Relaxed structures: amorphous SiO2/HfO2 with an oxide layer of 75% Mg and 25% Hg

Each slab has the added oxide between SiO2 below and HfO2 above. Learned potentials melted, quenched and relaxed it. DFT then relaxed only its middle, for up to 12 steps.

A slab (Hf24Hg2Mg6O104Si24), relaxed in r2SCAN:
160
Lattice="10.5 0 0 0 10.5 0 0 0 28" pbc="T T F"
O 5.078 5.465 5.116
O 4.267 8.167 5.063
O 4.216 2.88 5.191
O 3.462 0.288 5.305
O 9.48 2.924 5.503
O 1.594 2.156 5.585
O 6.843 3.628 5.555
Si 5.203 6.975 5.742
O 1.657 8.867 5.702
Si 5.261 3.991 5.816
O 6.788 7.422 5.844
Si 3.259 9.254 5.813
O 10.28 0.239 5.938
Si 3.172 1.799 5.862
O 8.656 5.58 6.025
Si 0.085 1.847 6.134
Si 8.335 3.964 6.13
O 9.494 8.159 6.074
Si 0.212 9.227 6.425
Si 8.275 7.118 6.506
O 4.516 6.729 7.181
O 4.916 3.97 7.428
O 3.715 9.208 7.383
O 3.427 1.845 7.473
O 0.013 2.103 7.735
O 8.313 3.641 7.71
O 0.502 9.185 8.043
O 8.092 7.309 8.126
Si 3.869 7.798 8.181
Si 4.4 2.756 8.401
Si 9.313 2.744 8.604
O 2.362 7.375 8.609
O 5.733 1.923 8.796
O 8.274 1.599 9.121
Si 1.181 8.348 9.215
Si 8.954 6.93 9.448
O 9.398 5.396 9.466
O 4.77 7.8 9.504
O 3.709 3.492 9.664
Si 6.898 1.837 9.914
O 10.349 7.636 9.851
O 10.076 3.112 9.972
O 1.454 4.936 10.106
O 1.661 9.418 10.328
Si 10.406 4.601 10.462
Si 2.774 4.257 10.738
O 7.862 7.11 10.654
O 6.857 3.267 10.754
Mg 5.698 6.854 10.824
O 6.722 0.655 10.996
O 3.581 5.507 11.464
O 2.347 3.126 11.818
Si 2.098 9.392 11.876
O 10.108 4.645 12.026
O 8.338 9.307 11.961
O 3.214 0.028 12.131
O 9.138 1.21 12.107
O 2.515 7.848 12.107
Si 7.844 0.337 12.169
Si 8.026 7.777 12.158
Si 6.42 3.617 12.282
O 6.18 5.244 12.341
O 5.101 2.792 12.719
Mg 9.605 2.861 12.748
Si 3.069 6.486 12.716
O 6.488 7.565 12.652
Hf 3.394 1.844 12.849
O 0.901 9.683 12.966
O 7.696 3.297 13.241
O 9.11 7.109 13.152
O 6.986 0.441 13.566
O 2.006 5.712 13.644
O 4.374 6.865 13.578
Si 5.909 6.264 13.71
Mg 0.118 5.254 13.799
O 10.411 3.328 14.516
O 2.546 2.135 14.56
Si 0.981 9.742 14.572
O 5.438 4.957 14.774
Hg 3.378 4.45 14.933
O 6.967 6.721 14.948
O 2.55 9.632 14.969
Hf 8.857 7.513 15.135
O 0.257 0.537 15.27
Hg 7.651 3.504 15.263
Hf 6.691 0.158 15.438
O 0.169 8.605 15.399
O 9.893 5.842 15.54
O 8.219 9.343 15.62
O 5.092 9.53 15.67
Hf 0.948 2.473 15.94
O 5.7 1.823 16.029
Si 3.582 9.539 16.211
Mg 6.033 5.688 16.505
O 2.681 3.492 16.794
O 8.127 0.825 16.986
Hf 9.818 10.007 17.005
O 3.341 0.439 17.118
O 7.827 4.496 17.068
O 3.307 8.188 17.098
O 9.03 7.571 17.285
Hf 4.409 2.489 17.409
O 0.236 3.771 17.395
Hf 9.722 5.436 17.492
O 0.51 1.172 17.631
O 5.276 4.261 17.677
O 6.141 6.897 17.967
O 0.842 9.279 18.24
O 0.847 6.072 18.485
Mg 4.736 8.056 18.617
O 6.219 9.435 18.605
Hf 2.046 0.499 18.736
Mg 1.935 4.268 18.655
Hf 2.002 7.641 18.712
Hf 7.653 7.821 18.72
Hf 7.246 0.67 18.782
Hf 6.958 3.928 18.841
O 5.828 2.127 18.858
O 3.03 2.344 19.097
O 8.738 9.656 19.101
O 8.335 2.516 19.242
O 8.42 5.834 19.206
O 3.445 6.318 19.217
O 3.261 9.388 19.319
O 2.049 0.741 20.852
O 7.299 0.738 20.853
O 2.049 4.239 20.854
O 7.297 4.24 20.854
O 2.049 7.74 20.851
O 7.299 7.736 20.851
O 9.828 7.738 21.05
O 4.577 0.741 21.053
O 9.829 0.737 21.052
O 4.577 4.243 21.052
O 9.827 4.235 21.053
O 4.578 7.741 21.05
Hf 3.467 2.491 21.337
Hf 8.716 2.486 21.338
Hf 3.466 5.992 21.337
Hf 8.717 5.987 21.337
Hf 3.466 9.49 21.337
Hf 8.717 9.489 21.337
Hf 0.805 0.736 22.44
Hf 6.052 0.739 22.439
Hf 0.803 4.235 22.439
Hf 6.052 4.24 22.44
Hf 0.802 7.736 22.438
Hf 6.054 7.739 22.438
O 2.1 2.488 22.81
O 7.347 2.488 22.809
O 2.101 5.99 22.811
O 7.351 5.991 22.811
O 2.1 9.488 22.81
O 7.349 9.491 22.808
O 4.907 2.492 22.865
O 10.159 2.486 22.864
O 4.909 5.993 22.864
O 10.16 5.987 22.862
O 4.908 9.489 22.864
O 10.159 9.486 22.864

A slab (Hf24Hg2Mg6O104Si24), relaxed in r2SCAN:
160
Lattice="10.5 0 0 0 10.5 0 0 0 28" pbc="T T F"
O 6.141 0.869 5.044
O 5.346 5.989 5.222
O 4.824 8.987 5.165
O 8.602 1.873 5.331
O 6.362 3.542 5.271
O 3.577 0.885 5.664
Si 7.016 2.098 5.671
Si 4.957 0.007 5.772
O 0.947 1.643 5.805
O 10.083 3.88 5.794
Si 5.143 7.518 5.832
O 1.465 5.712 5.898
O 9.335 6.486 5.855
Si 9.977 2.309 6.14
Si 5.979 4.816 6.2
O 6.708 7.78 6.312
Si 10.425 5.354 6.35
Si 2.174 0.802 6.485
O 1.809 9.721 6.457
Si 7.979 6.825 6.73
O 3.753 7.246 6.695
O 7.331 5.355 6.919
Si 2.366 6.455 7.049
O 6.782 2.084 7.283
O 5.356 10.391 7.369
O 5.014 4.557 7.481
O 1.222 7.476 7.594
O 9.706 1.882 7.686
Si 1.21 9.049 7.804
O 10.347 5.186 7.965
O 8.545 7.534 8.05
Si 6.513 0.741 8.14
O 2.41 1.189 8.081
O 10.334 9.829 8.079
O 2.702 5.34 8.176
O 7.905 10.429 8.159
Si 9.359 0.531 8.52
Si 4.13 4.897 8.797
O 2.076 9.391 9.161
Si 2.695 0.377 9.472
O 4.836 6.103 9.548
Si 10.149 5.384 9.56
Si 8.248 7.366 9.644
O 6.355 1.264 9.662
O 3.807 3.658 9.773
O 4.211 0.054 9.93
O 8.61 5.816 9.92
O 9.501 0.831 10.055
O 6.748 7.699 10.092
O 10.266 3.911 10.22
O 0.536 6.668 10.233
O 2.198 1.282 10.712
Si 5.513 6.89 10.736
O 9.131 8.263 10.709
Si 5.351 0.795 10.822
Si 0.154 7.976 11.275
O 4.458 7.953 11.339
Hf 3.136 2.929 11.517
Si 9.899 0.473 11.559
O 0.508 9.658 11.589
O 4.886 1.97 11.808
Si 10.468 3.439 11.781
O 5.943 10.13 11.793
O 5.951 5.932 11.989
O 0.082 1.855 12.084
O 1.439 4.014 12.052
O 3.691 4.736 12.337
O 8.697 0.259 12.522
Si 4.994 8.984 12.479
O 0.678 7.356 12.659
O 9.47 4.223 12.773
Mg 1.93 5.73 12.787
Si 4.853 5.469 13.136
Mg 7.853 9.282 13.15
Mg 2.04 10.457 13.157
O 3.75 9.495 13.321
Hg 7.652 4.152 13.432
O 6.157 8.262 13.357
O 2.538 1.893 13.598
O 4.064 6.527 14.043
O 5.745 4.377 14.05
O 8.874 8.118 14.328
O 1.193 5.764 14.551
O 1.46 9.257 14.679
Hg 6.349 1.521 14.811
Mg 3.221 8.178 14.829
Hf 0.172 7.59 14.872
O 7.282 10.067 15.02
Si 2.599 2.415 15.131
O 3.545 3.778 15.276
Hf 6.468 8.147 15.374
O 6.643 6.164 15.718
O 1.317 3.102 15.923
O 3.052 1.147 16.06
O 4.701 8.398 16.143
O 8.181 1.881 16.161
Hf 5.39 4.527 16.201
Hf 2.147 5.13 16.159
O 9.687 6.312 16.346
O 1.997 7.242 16.394
Hf 8.918 10.354 16.493
O 5.426 2.495 16.621
Mg 1.554 10.084 16.573
O 0.126 0.918 16.93
O 10.452 8.781 16.864
O 7.703 8.276 16.958
O 4.023 5.643 17.071
Hf 7.992 6.226 17.317
O 7.046 4.371 17.51
O 0.912 4.869 17.732
Hf 3.889 1.117 17.949
Hf 0.524 2.726 17.931
O 3.268 9.746 17.879
Hf 7.355 2.303 17.986
Hf 0.456 7.073 18.001
Hf 3.916 7.752 18.02
O 7.882 0.153 18.055
O 2.226 1.919 18.665
O 9.229 2.426 18.689
O 5.759 7.406 18.666
Mg 7.082 8.997 18.693
O 5.682 1.407 18.812
O 9.136 6.853 18.822
O 2.244 7.065 18.861
O 0.444 3.108 20.436
O 3.938 3.11 20.434
O 7.446 3.107 20.433
O 0.443 8.357 20.431
O 3.938 8.36 20.431
O 7.446 8.358 20.428
O 0.447 0.581 20.625
O 3.946 0.585 20.625
O 7.447 0.583 20.627
O 0.448 5.83 20.627
O 3.945 5.834 20.626
O 7.448 5.832 20.62
Hf 2.196 1.702 20.918
Hf 5.697 1.7 20.917
Hf 9.198 1.699 20.918
Hf 5.698 6.949 20.912
Hf 9.198 6.949 20.913
Hf 2.196 6.951 20.917
Hf 0.447 4.364 22.02
Hf 3.946 4.367 22.017
Hf 7.448 4.366 22.013
Hf 0.446 9.613 22.015
Hf 3.945 9.616 22.015
Hf 7.447 9.612 22.014
O 2.197 0.266 22.444
O 5.696 0.264 22.443
O 9.197 0.262 22.445
O 2.195 3.074 22.39
O 5.695 3.075 22.385
O 9.197 3.072 22.389
O 2.199 5.517 22.447
O 5.699 5.515 22.441
O 9.195 5.515 22.442
O 2.194 8.324 22.386
O 5.696 8.323 22.38
O 9.195 8.321 22.383

A slab (Hf24Hg2Mg6O104Si24), relaxed in r2SCAN:
160
Lattice="10.5 0 0 0 10.5 0 0 0 28" pbc="T T F"
O 1.266 4.502 5.108
O 0.423 7.21 5.216
O 9.204 5.132 5.285
O 2.024 1.841 5.433
O 6.231 4.824 5.473
O 7.524 7.031 5.541
O 1.295 9.807 5.501
O 6.347 9.361 5.622
Si 0.225 5.643 5.672
O 9.134 9.117 5.656
O 3.734 3.728 5.817
Si 2.143 3.384 5.937
Si 7.704 5.474 5.879
Si 0.193 8.676 5.941
O 3.873 10.435 6.025
Si 7.675 8.526 6.103
Si 2.305 0.413 6.167
Si 4.957 4.532 6.501
Si 5.14 9.681 6.698
O 4.251 5.845 7.139
O 0.579 5.734 7.266
O 7.866 5.01 7.428
O 4.654 8.32 7.437
O 1.551 3.405 7.479
O 0.396 8.59 7.533
O 5.615 3.677 7.718
O 7.579 8.41 7.728
O 2.048 0.667 7.75
O 5.914 10.472 7.899
O 7.849 2.363 8.167
Si 7.139 3.821 8.247
Si 4.088 7.032 8.227
Si 1.022 4.642 8.39
O 2.556 7.418 8.577
Si 7.001 9.549 8.723
O 10.294 1.194 8.873
Si 1.189 8.236 8.881
Si 1.288 0.662 9.143
O 10.101 4.208 9.089
Si 8.767 1.531 9.276
O 8.061 0.083 9.386
O 2.111 5.037 9.454
O 4.905 6.667 9.585
O 1.37 9.632 9.676
O 7.402 4.374 9.759
O 0.262 7.293 9.888
O 6.419 8.727 10.007
O 2.152 1.562 10.158
Si 8.971 4.125 10.235
Hg 4.097 4.691 10.219
O 8.883 2.515 10.599
Si 5.313 7.83 10.811
O 4.025 8.64 11.18
O 4.251 2.967 11.344
O 9.318 5.332 11.266
Si 10.391 6.592 11.301
Si 2.735 2.297 11.452
O 1.666 3.431 11.845
O 5.885 6.89 12
O 1.196 6.068 12.088
O 9.514 7.68 12.218
Mg 2.971 9.629 12.371
O 1.051 9.519 12.502
O 3.191 1.229 12.589
O 8.89 10.176 12.641
O 6.478 0.978 12.905
Si 1.625 4.698 12.892
Si 10.104 9.114 12.935
Mg 7.569 7.219 13.043
Hf 4.99 2.147 13.432
Mg 4.856 5.824 13.53
O 3.072 4.848 13.604
Si 7.584 10.492 13.57
O 6.854 9.003 13.807
O 5.688 3.966 13.927
O 0.601 4.334 14.055
O 3.739 9.691 14.239
O 7.057 5.987 14.378
O 10 8.716 14.501
Hg 2.052 0.423 14.717
O 8.005 0.581 14.99
O 4.417 7.076 15.001
Si 6.778 4.567 15.067
Hf 5.322 8.883 15.142
O 4.57 1.737 15.228
Mg 9.845 3.371 15.189
O 0.54 1.688 15.367
O 7.947 3.537 15.351
Mg 1.968 4.256 15.526
Si 10.431 8.698 16.047
O 1.502 8.453 16.37
O 5.863 4.841 16.494
O 0.112 4.551 16.659
O 5.827 10.286 16.663
O 2.569 2.781 16.826
O 6.067 7.811 16.764
Hf 7.882 1.005 16.915
O 2.675 5.534 16.891
O 9.654 7.524 16.857
O 9.847 10.037 16.862
Hf 4.527 6.461 16.959
O 2.656 0.23 17.153
Hf 4.376 1.38 17.281
Mg 0.851 6.489 17.341
Hf 0.904 1.398 17.387
O 6.438 2.225 17.516
O 9.372 2.204 17.483
O 4.043 8.018 18.207
Hf 6.089 3.973 18.447
Hf 9.825 4.01 18.413
Hf 6.051 9.045 18.429
Hf 2.336 9.129 18.446
Hf 2.614 4.051 18.452
Hf 9.388 8.756 18.604
O 4.303 2.849 18.677
O 7.826 10.419 18.656
O 0.988 2.787 18.822
O 7.926 4.739 18.789
O 4.535 5.351 18.804
O 0.81 7.94 18.839
O 4.54 0.046 18.932
O 7.683 7.899 18.898
O 0.84 0.057 18.959
O 0.892 5.298 18.969
O 2.637 4.122 20.57
O 6.141 4.114 20.574
O 9.637 4.117 20.571
O 2.632 9.368 20.57
O 6.139 9.365 20.576
O 9.629 9.368 20.574
O 2.638 1.392 20.772
O 6.138 1.389 20.779
O 9.636 1.393 20.774
O 2.635 6.645 20.756
O 6.135 6.638 20.764
O 9.633 6.642 20.76
Hf 0.884 5.527 21.049
Hf 0.884 0.278 21.06
Hf 4.385 0.278 21.066
Hf 7.886 0.275 21.067
Hf 4.383 5.525 21.054
Hf 7.885 5.523 21.054
Hf 2.634 8.108 22.15
Hf 2.638 2.864 22.156
Hf 6.139 2.86 22.161
Hf 9.639 2.863 22.158
Hf 6.136 8.106 22.154
Hf 9.634 8.107 22.153
O 0.886 4.153 22.522
O 4.385 4.152 22.526
O 7.889 4.151 22.529
O 0.88 9.397 22.525
O 4.38 9.396 22.528
O 7.883 9.395 22.534
O 0.889 1.712 22.587
O 4.387 1.712 22.593
O 7.889 1.71 22.595
O 0.885 6.957 22.576
O 4.382 6.956 22.58
O 7.884 6.954 22.581

A slab (Hf24Hg2Mg6O104Si24), relaxed in r2SCAN:
160
Lattice="10.5 0 0 0 10.5 0 0 0 28" pbc="T T F"
O 4.432 2.27 5.014
O 1.666 3.479 5.131
O 6.175 0.134 5.299
O 7.003 2.709 5.431
O 9.395 3.806 5.358
Si 5.783 1.675 5.741
Si 3.135 2.977 5.747
O 8.606 9.774 5.683
O 7.207 5.324 5.974
O 6.801 7.912 5.956
O 0.163 8.031 6.005
Si 0.353 3.848 6.082
Si 7.929 3.869 6.084
Si 7.053 9.508 6.125
O 0.58 0.2 6.239
O 3.737 4.37 6.312
Si 10.016 9.482 6.422
O 2.503 6.864 6.458
O 0.433 5.36 6.699
O 2.725 1.775 6.752
Si 6.63 6.561 6.861
Si 0.928 6.899 6.912
Si 3.577 5.791 7.058
O 5.041 6.431 7.149
Si 1.262 1.297 7.242
O 0.365 2.667 7.229
O 5.627 1.62 7.375
O 8.175 3.65 7.671
O 6.676 9.743 7.698
O 9.646 9.429 7.99
O 7.392 6.573 8.305
Si 6.426 0.661 8.433
O 2.892 5.455 8.489
O 0.65 7.372 8.467
O 1.536 0.612 8.671
O 7.923 1.244 8.696
Si 8.495 2.73 9.046
Si 10.125 8.431 9.121
O 10.043 2.603 9.657
Si 7.907 6.658 9.784
O 2.809 8.883 9.754
O 5.668 0.575 9.882
Si 1.801 10.121 9.905
O 8.788 8.031 9.969
Si 2.777 5.176 10.084
O 9.033 5.576 10.085
O 0.354 9.354 10.237
O 7.752 3.416 10.347
O 1.789 3.914 10.338
O 4.294 4.912 10.639
O 6.698 6.293 10.745
O 2.205 6.511 10.85
Si 0.469 3.153 10.906
O 4.596 7.492 10.922
Si 3.056 7.91 11.073
O 7.848 0.074 11.165
O 2.234 0.41 11.204
Si 8.553 4.532 11.252
Si 5.211 6.066 11.344
Si 6.337 0.391 11.418
Mg 9.227 9.428 11.555
O 10.03 4.128 11.777
O 0.797 2.142 12.118
O 6.174 1.719 12.417
O 5.57 9.727 12.351
Si 1.348 0.69 12.549
O 2.808 8.594 12.509
O 7.865 5.122 12.582
O 0.104 10.193 12.824
O 5.279 5.818 12.923
O 8.565 8.422 13.046
Mg 6.755 8.57 13.642
O 2.41 0.662 13.769
Hf 4.021 9.727 13.831
Si 6.503 1.482 14.013
O 7.934 0.645 14.112
Hg 8.975 4.586 14.198
Si 4.734 6.285 14.431
O 5.003 7.942 14.38
O 3.118 5.901 14.537
Hf 9.331 9.628 14.464
O 5.271 0.605 14.632
Hg 1.475 7.127 14.686
O 6.97 2.775 14.913
Mg 8.833 1.915 15.365
O 0.004 8.191 15.446
O 10.311 0.576 15.494
O 5.508 5.517 15.59
O 7.617 8.968 15.56
Mg 1.735 0.597 15.661
O 10.005 3.715 15.65
O 3.091 9.524 15.72
Mg 6.218 3.919 16.368
O 1.833 1.952 17.186
O 8.752 2.097 17.309
O 5.021 2.667 17.291
O 8.714 7.157 17.338
O 1.877 7.293 17.318
Hf 7.219 8.68 17.411
Hf 0.055 3.212 17.481
O 5.246 7.914 17.451
Hf 10.474 8.296 17.521
Hf 3.351 8.763 17.524
Mg 3.281 3.47 17.692
O 1.605 4.513 17.676
O 1.375 9.744 17.957
O 9.058 9.611 18.141
O 6.782 5.12 18.244
O 6.685 10.486 18.173
O 3.788 10.408 18.556
Hf 5.272 1.385 18.724
O 9.746 4.499 18.71
O 3.79 5.085 18.737
Hf 8.513 0.96 18.83
Hf 5.29 6.35 18.833
Hf 1.931 0.911 18.913
Hf 1.95 6.037 18.879
Hf 8.518 5.953 18.901
O 0.039 1.848 19.237
O 0.061 7.212 19.282
O 6.999 2.202 19.445
O 3.422 2.285 19.399
O 3.449 7.538 19.361
O 7.023 7.507 19.386
O 1.744 0.995 21.005
O 5.245 0.999 21.005
O 8.752 0.994 21.006
O 1.743 6.245 21.006
O 5.242 6.247 21.004
O 8.752 6.246 21.006
O 1.743 3.523 21.202
O 5.24 3.526 21.198
O 8.741 3.523 21.203
O 1.74 8.773 21.205
O 5.24 8.774 21.202
O 8.737 8.772 21.204
Hf 3.491 2.411 21.489
Hf 6.99 2.413 21.49
Hf 10.492 2.41 21.489
Hf 3.489 7.662 21.491
Hf 6.988 7.662 21.492
Hf 10.489 7.66 21.492
Hf 1.743 4.996 22.59
Hf 5.241 4.997 22.589
Hf 8.744 4.997 22.59
Hf 1.741 10.247 22.591
Hf 5.241 10.248 22.59
Hf 8.741 10.246 22.591
O 3.49 1.042 22.962
O 6.993 1.042 22.96
O 10.493 1.04 22.963
O 3.493 3.851 23.015
O 6.989 3.852 23.015
O 10.492 3.85 23.013
O 3.491 6.293 22.963
O 6.992 6.291 22.961
O 10.493 6.291 22.965
O 3.491 9.102 23.016
O 6.987 9.101 23.018
O 10.488 9.1 23.015

A slab (Hf24Hg2Mg6O104Si24), relaxed in r2SCAN:
160
Lattice="10.5 0 0 0 10.5 0 0 0 28" pbc="T T F"
O 7.487 4.775 5.025
O 4.785 4.361 5.135
O 6.222 2.207 5.298
O 2.153 3.563 5.495
O 9.976 4.324 5.459
O 9.567 6.902 5.49
Si 6.265 3.812 5.584
O 1.538 8.068 5.711
O 0.274 1.742 5.784
Si 8.825 5.439 5.788
O 9.984 9.557 5.879
O 6.051 10.086 5.857
O 8.296 1.01 5.951
Si 0.625 3.317 6.029
Si 3.409 4.463 6.018
O 2.889 5.972 6.039
O 4.306 8.141 6.114
Si 10.488 8.053 6.229
Si 6.728 1.001 6.281
Si 9.77 0.587 6.372
Si 2.859 7.511 6.479
Si 5.507 8.925 6.861
O 6.395 3.799 7.204
O 8.242 5.737 7.275
O 6.797 7.999 7.299
O 0.604 3.731 7.583
O 3.838 4.085 7.551
O 6.477 1.127 7.909
O 0.049 7.833 7.88
O 9.853 0.628 7.979
Si 7.15 6.618 8.092
O 2.609 7.785 8.063
Si 5.287 4.387 8.213
O 4.895 9.647 8.179
O 5.663 5.964 8.28
Si 1.27 8.283 8.881
Si 5.885 0.107 9.026
O 1.37 9.924 8.993
Si 0.902 3.537 9.171
Si 0.269 0.554 9.304
O 1.046 1.954 9.466
O 7.754 7.079 9.503
O 5.529 3.682 9.633
O 2.279 4.237 9.744
O 6.916 9.617 9.828
O 10.208 4.109 10.149
O 5.243 1.038 10.152
O 0.995 7.784 10.34
Si 7.089 8.15 10.52
O 9.83 0.229 10.633
Si 5.343 2.533 10.766
O 5.779 7.471 11.214
Hg 8.338 1.531 11.286
Si 2.752 3.94 11.287
O 3.891 2.813 11.373
Hg 3.745 7.809 11.567
Mg 10.133 8.411 11.564
O 6.613 2.63 11.817
Si 0.057 4.373 11.751
O 8.077 8.17 11.799
O 1.408 3.489 12.049
O 3.315 5.282 12.044
O 0.293 5.908 12.136
O 9.432 3.676 12.696
O 2.33 8.3 12.884
Hf 6.884 7.166 13.262
O 10.194 8.312 13.468
O 4.188 0.847 13.627
Si 3.862 5.152 13.618
O 7.946 5.504 13.623
O 5.419 5.632 13.552
Mg 6.559 3.895 13.791
Hf 0.933 6.885 13.834
O 5.578 8.753 13.834
O 3.79 3.581 13.922
Mg 3.633 9.525 13.943
Si 9.113 4.448 14.168
Si 4.23 2.115 14.575
O 2.963 6.076 14.588
O 10.412 5.207 14.698
O 8.199 3.334 14.934
O 7.694 8.116 14.851
O 5.76 2.583 15.025
O 7.285 0.201 15.101
Si 6.523 9.268 15.122
Mg 9.48 8.974 15.285
O 2.979 8.606 15.551
O 0.6 10.095 15.707
O 3.279 1.855 15.839
O 0.471 7.587 15.787
Hf 7.241 1.885 16.281
Si 1.595 8.916 16.365
O 5.671 9.016 16.433
Hf 3.497 6.764 16.647
O 5.191 5.783 16.875
O 2.156 5.246 17.201
O 9.066 5.208 17.197
O 8.998 9.73 17.175
O 5.551 1.007 17.328
O 9.152 2.162 17.353
Hf 10.415 0.574 17.52
Hf 0.259 6.222 17.483
Hf 3.192 1.165 17.643
O 1.923 7.713 17.585
O 1.964 10.057 17.61
O 1.5 2.212 18.028
O 6.968 2.989 18.079
O 4.348 7.769 18.366
Hf 5.652 9.347 18.422
Hf 8.792 3.944 18.6
Hf 5.674 6.223 18.733
O 3.924 2.714 18.754
Hf 2.277 3.977 18.795
O 10.264 7.509 18.807
O 6.949 7.858 18.774
Mg 8.769 8.752 18.939
O 0.311 4.739 19.127
O 4.151 0.13 19.249
Hf 5.721 1.912 19.168
Mg 1.365 8.708 19.155
O 7.017 0.192 19.335
O 7.318 5.148 19.347
O 0.111 10.329 19.335
O 3.845 5.252 19.352
O 2.027 3.81 20.94
O 5.53 3.807 20.939
O 9.024 3.809 20.938
O 2.032 9.06 20.944
O 5.525 9.058 20.938
O 9.026 9.058 20.941
O 2.027 1.088 21.136
O 5.525 1.087 21.137
O 9.027 1.085 21.135
O 2.028 6.338 21.135
O 5.528 6.336 21.133
O 9.028 6.337 21.135
Hf 0.277 5.225 21.422
Hf 3.777 5.224 21.421
Hf 7.276 5.224 21.421
Hf 0.277 10.475 21.425
Hf 3.776 10.473 21.426
Hf 7.275 10.474 21.423
Hf 2.027 2.561 22.525
Hf 5.526 2.561 22.525
Hf 9.026 2.562 22.522
Hf 2.029 7.809 22.527
Hf 5.528 7.81 22.523
Hf 9.027 7.81 22.526
O 0.276 1.416 22.95
O 7.277 1.415 22.947
O 0.274 3.857 22.896
O 3.778 3.856 22.897
O 7.277 3.858 22.899
O 0.278 6.664 22.949
O 3.779 6.663 22.948
O 7.278 6.665 22.947
O 0.276 9.106 22.901
O 3.78 9.105 22.903
O 7.274 9.107 22.897
O 3.775 1.414 22.952

A slab (Hf24Hg2Mg6O104Si24), relaxed in r2SCAN:
160
Lattice="10.5 0 0 0 10.5 0 0 0 29" pbc="T T F"
O 8.751 1.072 5.497
O 0.899 1.515 5.614
O 9.747 3.645 5.704
O 7.981 8.925 5.774
O 6.188 0.344 5.974
O 3.649 1.097 6.029
O 9.071 6.394 5.981
Si 9.928 2.061 6.085
Si 7.746 10.481 6.214
O 7.373 4.471 6.353
Si 8.949 4.845 6.486
Si 2.13 1.106 6.612
Si 8.864 7.868 6.656
O 10.311 8.581 6.735
Si 5.07 1.144 6.827
O 5.533 2.681 6.993
O 1.906 10.106 7.189
Si 6.373 3.944 7.504
O 9.815 1.931 7.713
O 2.064 2.247 7.745
O 8.029 0.079 7.82
O 5.334 5.141 7.845
Si 0.784 9.171 7.872
O 9.45 4.824 8.043
O 8.181 7.773 8.141
O 4.922 0.519 8.327
O 1.421 7.861 8.557
Si 9.256 0.728 8.652
O 7.304 3.575 8.797
O 10.433 10.126 8.884
O 3.167 4.187 8.994
Si 4.35 5.271 9.113
Si 2.384 2.801 9.209
O 3.718 6.763 9.193
O 5.885 8.538 9.17
Si 10.344 4.66 9.392
Si 7.285 7.761 9.449
O 0.746 3.294 9.639
Si 2.129 6.947 9.633
Si 5.197 9.993 9.601
O 0.986 5.765 9.664
O 7.245 6.178 9.976
O 8.749 0.998 10.152
Si 7.505 4.513 10.179
O 9.125 4.551 10.488
O 5.203 4.953 10.471
O 8.078 8.739 10.498
O 3.894 9.795 10.471
O 6.341 0.187 10.603
O 2.637 2.007 10.556
Si 7.864 10.303 10.894
O 2.231 7.498 11.157
Mg 0.759 2.322 11.424
O 6.973 3.575 11.432
Mg 2.884 0.392 11.642
O 0.793 0.392 11.811
O 10.418 8.364 12.138
Si 1.196 7.405 12.409
O 8.6 10.335 12.367
Hg 4.313 5.536 12.477
O 0.755 5.859 12.52
Si 10.231 9.921 12.55
Si 6.585 3.006 12.922
O 5.528 1.757 13.028
O 0.637 3.148 13.199
O 7.968 2.487 13.536
O 3.159 0.966 13.605
O 5.794 4.244 13.723
Si 1.006 4.698 13.669
O 2.013 8.014 13.668
O 2.607 4.734 13.975
O 10.338 10.214 14.112
Si 4.7 0.963 14.249
Mg 8.552 0.68 14.368
Mg 9.252 3.483 14.65
O 5.41 10.076 14.674
Hf 1.264 1.17 14.838
O 10.384 5.065 14.786
Mg 4.04 3.821 14.968
Si 2.104 8.413 15.267
O 9.842 1.827 15.412
Hg 6.922 5.498 15.392
O 4.667 2.014 15.545
O 7.831 7.408 15.646
O 2.073 9.984 15.559
O 3.554 7.8 15.72
Mg 9.686 6.598 15.881
O 4.639 5.31 15.959
O 7.781 0.131 16.106
O 7.894 3.576 16.11
O 0.911 7.663 16.074
O 1.833 2.448 16.184
Hf 6.485 9.18 16.334
Si 4.141 6.633 16.692
Hf 8.548 1.951 17.168
O 5.486 7.286 17.357
Hf 4.766 1.835 17.632
O 5.237 10.223 17.552
O 10.331 0.768 17.728
O 10.166 5.844 17.657
O 2.961 6.301 17.776
O 3.01 0.908 17.992
O 6.749 1.719 18.115
Hf 1.332 2.091 18.153
Hf 0.978 7.355 18.167
O 3.997 3.532 18.309
O 7.295 8.841 18.313
O 9.577 3.122 18.434
O 9.878 8.338 18.703
O 1.852 8.975 18.929
O 1.407 3.798 19.195
Hf 6.385 7.223 19.246
Hf 9.997 4.828 19.317
Hf 3.136 4.957 19.348
Hf 6.59 10.453 19.323
Hf 3.462 9.972 19.4
Hf 10.257 10.108 19.371
O 8.475 0.549 19.785
O 4.851 1.01 19.826
O 4.843 6.052 19.827
O 8.193 6.108 19.788
O 1.285 6.178 19.818
O 5.124 8.8 19.752
O 1.355 0.884 19.88
O 3.112 4.867 21.484
O 6.613 4.868 21.481
O 10.12 4.875 21.486
O 3.114 10.119 21.479
O 6.618 10.118 21.48
O 10.113 10.124 21.481
O 3.115 2.145 21.676
O 6.617 2.144 21.675
O 10.115 2.152 21.672
O 3.115 7.394 21.678
O 6.617 7.394 21.676
O 10.117 7.4 21.675
Hf 1.363 1.034 21.962
Hf 4.865 1.031 21.963
Hf 8.367 1.032 21.965
Hf 1.365 6.282 21.97
Hf 4.865 6.281 21.967
Hf 8.367 6.283 21.966
Hf 3.114 3.616 23.067
Hf 6.616 3.616 23.065
Hf 10.116 3.618 23.067
Hf 3.116 8.868 23.064
Hf 6.617 8.867 23.065
Hf 10.116 8.87 23.065
O 1.366 4.911 23.446
O 4.864 4.909 23.439
O 8.363 4.91 23.437
O 1.364 10.162 23.434
O 4.865 10.16 23.436
O 8.364 10.161 23.44
O 1.363 2.468 23.491
O 4.866 2.468 23.489
O 8.367 2.469 23.493
O 1.366 7.721 23.494
O 4.866 7.719 23.49
O 8.367 7.719 23.492
